Relaxed crystal structures

Si(HPO4)2 (P1), relaxed in r2SCAN+rVV10:
{"group": "P1", "cell": {"a": 4.671, "b": 4.705, "c": 7.257, "alpha": 90.29, "beta": 95.43, "gamma": 120.06}, "sites": [["Si", "1a", 0, 0, 0], ["P", "1a", 0.3712, 0.6865, 0.2015], ["P", "1a", 0.6284, 0.314, 0.7987], ["O", "1a", 0.3002, 0.3441, 0.1455], ["O", "1a", 0.6965, 0.9559, 0.1415], ["O", "1a", 0.0849, 0.7448, 0.1447], ["O", "1a", 0.7009, 0.6567, 0.8542], ["O", "1a", 0.304, 0.0434, 0.8589], ["O", "1a", 0.9157, 0.2562, 0.8555], ["O", "1a", 0.4096, 0.7154, 0.421], ["O", "1a", 0.5837, 0.3042, 0.5794], ["H", "1a", 0.4807, 0.5683, 0.4805], ["H", "1a", 0.5198, 0.0878, 0.5194]]}

SiP2O7NH3 (P3), relaxed in r2SCAN+rVV10:
{"group": "P3", "cell": {"a": 4.67, "c": 7.043}, "sites": [["Si", "1a", 0, 0, 0], ["P", "1b", "1/3", "2/3", 0.2102], ["P", "1c", "2/3", "1/3", 0.7945], ["O", "3d", 0.2775, 0.3313, 0.1387], ["O", "3d", 0.7284, 0.6737, 0.8435], ["O", "1b", "1/3", "2/3", 0.4262], ["N", "1c", "2/3", "1/3", 0.5473], ["H", "3d", 0.5387, 0.4497, 0.4971]]}

Al(PO3NH3)(SO4) (P3), relaxed in r2SCAN+rVV10:
{"group": "P3", "cell": {"a": 4.799, "c": 7.15}, "sites": [["Al", "1a", 0, 0, 0], ["S", "1b", "1/3", "2/3", 0.2282], ["P", "1c", "2/3", "1/3", 0.8079], ["O", "3d", 0.2784, 0.35, 0.1646], ["O", "3d", 0.7186, 0.6606, 0.854], ["O", "1b", "1/3", "2/3", 0.4353], ["N", "1c", "2/3", "1/3", 0.5595], ["H", "3d", 0.5397, 0.4404, 0.5102]]}

Al(NH3)PO4 (P3), relaxed in r2SCAN+rVV10:
{"group": "P3", "cell": {"a": 4.924, "c": 5.455}, "sites": [["Al", "1a", 0, 0, 0], ["P", "1b", "1/3", "2/3", 0.2071], ["O", "3d", 0.2966, 0.3588, 0.102], ["O", "1b", "1/3", "2/3", 0.4831], ["N", "1a", 0, 0, 0.651], ["H", "3d", 0.1128, 0.2263, 0.5834]]}

H2BPO5 (P1), relaxed in r2SCAN+rVV10:
{"group": "P1", "cell": {"a": 4.464, "b": 4.26, "c": 6.057, "alpha": 83.22, "beta": 64.03, "gamma": 118.32}, "sites": [["B", "1a", 0, 0, 0], ["P", "1a", 0.1909, 0.553, 0.1905], ["O", "1a", 0.2836, 0.3807, -0.0212], ["O", "1a", 0.6105, 0.9363, 0.0856], ["O", "1a", 0.9203, 0.6797, 0.1881], ["O", "1a", 0.9625, 0.2661, 0.473], ["O", "1a", 0.1887, 0.0048, 0.7234], ["H", "1a", 0.1291, 0.124, 0.6061], ["H", "1a", 0.4897, 0.1108, 0.6254]]}

AlP2O6NH3F (P3), relaxed in r2SCAN:
{"group": "P3", "cell": {"a": 5.02, "c": 6.427}, "sites": [["Al", "1a", 0, 0, 0], ["P", "1b", "1/3", "2/3", 0.2248], ["P", "1c", "2/3", "1/3", 0.7881], ["O", "3d", 0.2492, 0.34, 0.1774], ["O", "3d", 0.7493, 0.6583, 0.8345], ["F", "1b", "1/3", "2/3", 0.473], ["N", "1c", "2/3", "1/3", 0.5069], ["H", "3d", 0.4565, 0.2774, 0.4459]]}

LiPO3NH3 (R3), relaxed in r2SCAN:
{"group": "R3", "cell": {"a": 5.652, "c": 9.825}, "sites": [["Li", "3a", 0, 0, 0.3333], ["P", "3a", 0, 0, 0.9919], ["N", "3a", 0, 0, 0.8103], ["O", "9b", 0.1898, 0.2946, 0.0301], ["H", "9b", 0.1678, 0.1749, 0.772]]}

BeHPO4·H2O (P1), relaxed in r2SCAN+rVV10:
{"group": "P1", "cell": {"a": 4.822, "b": 4.503, "c": 5.842, "alpha": 89.86, "beta": 61.3, "gamma": 120.54}, "sites": [["Be", "1a", 0, 0, 0], ["P", "1a", 0.2223, 0.6055, 0.1649], ["O", "1a", 0.3104, 0.4098, -0.0423], ["O", "1a", 0.5944, 0.9331, 0.1158], ["O", "1a", 0.9532, 0.7002, 0.1871], ["O", "1a", 0.9642, 0.3288, 0.4735], ["O", "1a", 0.1669, -0.0377, 0.6762], ["H", "1a", 0.0694, 0.2081, 0.5067], ["H", "1a", 0.4444, 0.0652, 0.5685], ["H", "1a", 0.0289, 0.713, 0.6734]]}

BiSb(PO4)2 (Pm), relaxed in r2SCAN+rVV10:
{"group": "Pm", "cell": {"a": 4.933, "b": 6.914, "c": 4.697, "beta": 96.14}, "sites": [["Bi", "1a", 0.145, 0, 0.18], ["P", "1a", 0.6249, 0, 0.7034], ["O", "1a", 0.3257, 0, 0.7755], ["O", "1a", 0.6034, 0, 0.3755], ["O", "2c", 0.7886, 0.1752, 0.8342], ["Sb", "1b", 0.848, 0.5, 0.8122], ["P", "1b", 0.3972, 0.5, 0.284], ["O", "1b", 0.6891, 0.5, 0.1852], ["O", "1b", 0.4534, 0.5, 0.6149], ["O", "2c", 0.2307, 0.3251, 0.1754]]}

NaSnP (P63mc), relaxed in r2SCAN:
{"group": "P6_3mc", "cell": {"a": 3.906, "c": 11.619}, "sites": [["Sn", "2a", 0, 0, 0], ["Na", "2b", "1/3", "2/3", 0.223], ["P", "2b", "1/3", "2/3", 0.8874]]}

NaSnP (R-3m), relaxed in r2SCAN+rVV10:
{"group": "R-3m", "cell": {"a": 4.211, "c": 27.682}, "sites": [["Na", "6c", 0, 0, 0.2003], ["Sn", "6c", 0, 0, 0.3733], ["P", "6c", 0, 0, 0.0864]]}
